Relaxed crystal structures

KLa2CuSe4 (Cmcm), relaxed in r2SCAN+rVV10:
{"group": "Cmcm", "cell": {"a": 4.267, "b": 14.525, "c": 14.644}, "sites": [["K", "4c", 0, 0.1075, 0.25], ["La", "8f", 0, 0.3648, 0.0627], ["Cu", "4c", 0, 0.8403, 0.25], ["Se", "4a", 0, 0, 0], ["Se", "4c", 0, 0.4336, 0.25], ["Se", "8f", 0, 0.2657, 0.6187]]}

Cu7S4 (Pnma), relaxed in r2SCAN+rVV10:
{"group": "Pnma", "cell": {"a": 7.796, "b": 7.865, "c": 10.734}, "sites": [["Cu", "4c", 0.0143, 0.25, 0.0899], ["Cu", "4c", 0.0154, 0.25, 0.3409], ["Cu", "4c", 0.4174, 0.25, 0.8274], ["Cu", "8d", 0.1599, 0.0213, 0.9394], ["Cu", "8d", 0.2203, 0.0884, 0.6611], ["S", "4c", 0.236, 0.25, 0.4834], ["S", "4c", 0.2905, 0.25, 0.016], ["S", "8d", 0.0105, 0.0007, 0.2308]]}

Cu4Te3S (Pmn21), relaxed in r2SCAN+rVV10:
{"group": "Pmn2_1", "cell": {"a": 7.736, "b": 6.721, "c": 6.861}, "sites": [["Cu", "2a", 0, 0.1269, 0], ["Cu", "2a", 0, 0.8306, 0.4579], ["Cu", "4b", 0.2267, 0.6838, 0.9989], ["Te", "2a", 0, 0.1617, 0.634], ["Te", "4b", 0.2506, 0.6666, 0.6338], ["S", "2a", 0, 0.8282, 0.1365]]}

Cu4Te3S (Pmm2), relaxed in r2SCAN+rVV10:
{"group": "Pmm2", "cell": {"a": 3.758, "b": 7.527, "c": 5.944}, "sites": [["S", "1a", 0, 0, 0.27], ["Te", "1b", 0, 0.5, 0.2162], ["Te", "2h", 0.5, 0.2407, 0.803], ["Cu", "2g", 0, 0.2433, 0.5021], ["Cu", "1c", 0.5, 0, 0.481], ["Cu", "1d", 0.5, 0.5, 0.5178]]}

Rb6Au2Se (Immm), relaxed in r2SCAN+rVV10:
{"group": "Immm", "cell": {"a": 5.708, "b": 8.127, "c": 17.344}, "sites": [["Rb", "4g", 0, 0.2614, 0], ["Rb", "8l", 0, 0.2406, 0.337], ["Au", "4i", 0, 0, 0.1641], ["Se", "2c", 0.5, 0.5, 0]]}

Rb6Au2Se (R-3m), relaxed in r2SCAN+rVV10:
{"group": "R-3m", "cell": {"a": 5.278, "c": 50.787}, "sites": [["Se", "3a", 0, 0, 0], ["Au", "6c", 0, 0, 0.0953], ["Rb", "6c", 0, 0, 0.3056], ["Rb", "6c", 0, 0, 0.4027], ["Rb", "6c", 0, 0, 0.2011]]}

Rb6Au2Se (R-3m), relaxed in r2SCAN+rVV10:
{"group": "R-3m", "cell": {"a": 5.475, "c": 48.991}, "sites": [["Se", "3a", 0, 0, 0], ["Au", "6c", 0, 0, 0.4238], ["Rb", "6c", 0, 0, 0.3072], ["Rb", "6c", 0, 0, 0.0695], ["Rb", "6c", 0, 0, 0.2033]]}

NaAcS2 (I41/amd), relaxed in r2SCAN+rVV10:
{"group": "I4_1/amd", "origin": 2, "cell": {"a": 5.947, "c": 12.325}, "sites": [["Na", "4a", 0, 0.75, 0.125], ["Ac", "4b", 0, 0.25, 0.375], ["S", "8e", 0, 0.25, 0.133]]}

LiYS2 (R-3m), relaxed in r2SCAN+rVV10:
{"group": "R-3m", "cell": {"a": 3.895, "c": 18.384}, "sites": [["Li", "3a", 0, 0, 0], ["Y", "3b", 0, 0, 0.5], ["S", "6c", 0, 0, 0.2506]]}

NaAcS2 (R-3m), relaxed in r2SCAN+rVV10:
{"group": "R-3m", "cell": {"a": 4.346, "c": 19.77}, "sites": [["Na", "3a", 0, 0, 0], ["Ac", "3b", 0, 0, 0.5], ["S", "6c", 0, 0, 0.2485]]}
